Relaxed crystal structures

MnFePd2 (P4/mmm), relaxed in r2SCAN:
{"group": "P4/mmm", "cell": {"a": 4.097, "c": 3.435}, "sites": [["Mn", "1a", 0, 0, 0], ["Fe", "1c", 0.5, 0.5, 0], ["Pd", "2e", 0, 0.5, 0.5]]}

MnPd2Zn3 (P4/mmm), relaxed in r2SCAN:
{"group": "P4/mmm", "cell": {"a": 3.152, "c": 8.52}, "sites": [["Mn", "1a", 0, 0, 0], ["Zn", "2h", 0.5, 0.5, 0.1706], ["Pd", "2g", 0, 0, 0.3289], ["Zn", "1d", 0.5, 0.5, 0.5]]}

Mn5Pd4Sn3 (I4/mmm), relaxed in r2SCAN:
{"group": "I4/mmm", "cell": {"a": 4.702, "c": 17.746}, "sites": [["Mn", "4d", 0, 0.5, 0.25], ["Mn", "4e", 0, 0, 0.3335], ["Mn", "2a", 0, 0, 0], ["Pd", "8g", 0, 0.5, 0.0861], ["Sn", "4e", 0, 0, 0.166], ["Sn", "2b", 0, 0, 0.5]]}

Mn3Pd2Zn (C2/m), relaxed in r2SCAN:
{"group": "C2/m", "cell": {"a": 7.332, "b": 4.539, "c": 5.39, "beta": 95.81}, "sites": [["Mn", "2a", 0, 0, 0], ["Mn", "4i", 0.3341, 0, 0.3246], ["Pd", "4i", 0.3314, 0, 0.8187], ["Zn", "2c", 0, 0, 0.5]]}

Mn5Pd4Ga3 (P4/mmm), relaxed in r2SCAN:
{"group": "P4/mmm", "cell": {"a": 3.998, "c": 10.813}, "sites": [["Mn", "2f", 0, 0.5, 0], ["Mn", "2g", 0, 0, 0.1652], ["Ga", "2h", 0.5, 0.5, 0.1666], ["Pd", "4i", 0, 0.5, 0.3348], ["Ga", "1b", 0, 0, 0.5], ["Mn", "1d", 0.5, 0.5, 0.5]]}

Mn5Ir3Pd4 (P4/mmm), relaxed in r2SCAN:
{"group": "P4/mmm", "cell": {"a": 3.852, "c": 11.543}, "sites": [["Mn", "2f", 0, 0.5, 0], ["Mn", "2g", 0, 0, 0.1661], ["Ir", "2h", 0.5, 0.5, 0.1542], ["Pd", "4i", 0, 0.5, 0.3306], ["Mn", "1b", 0, 0, 0.5], ["Ir", "1d", 0.5, 0.5, 0.5]]}
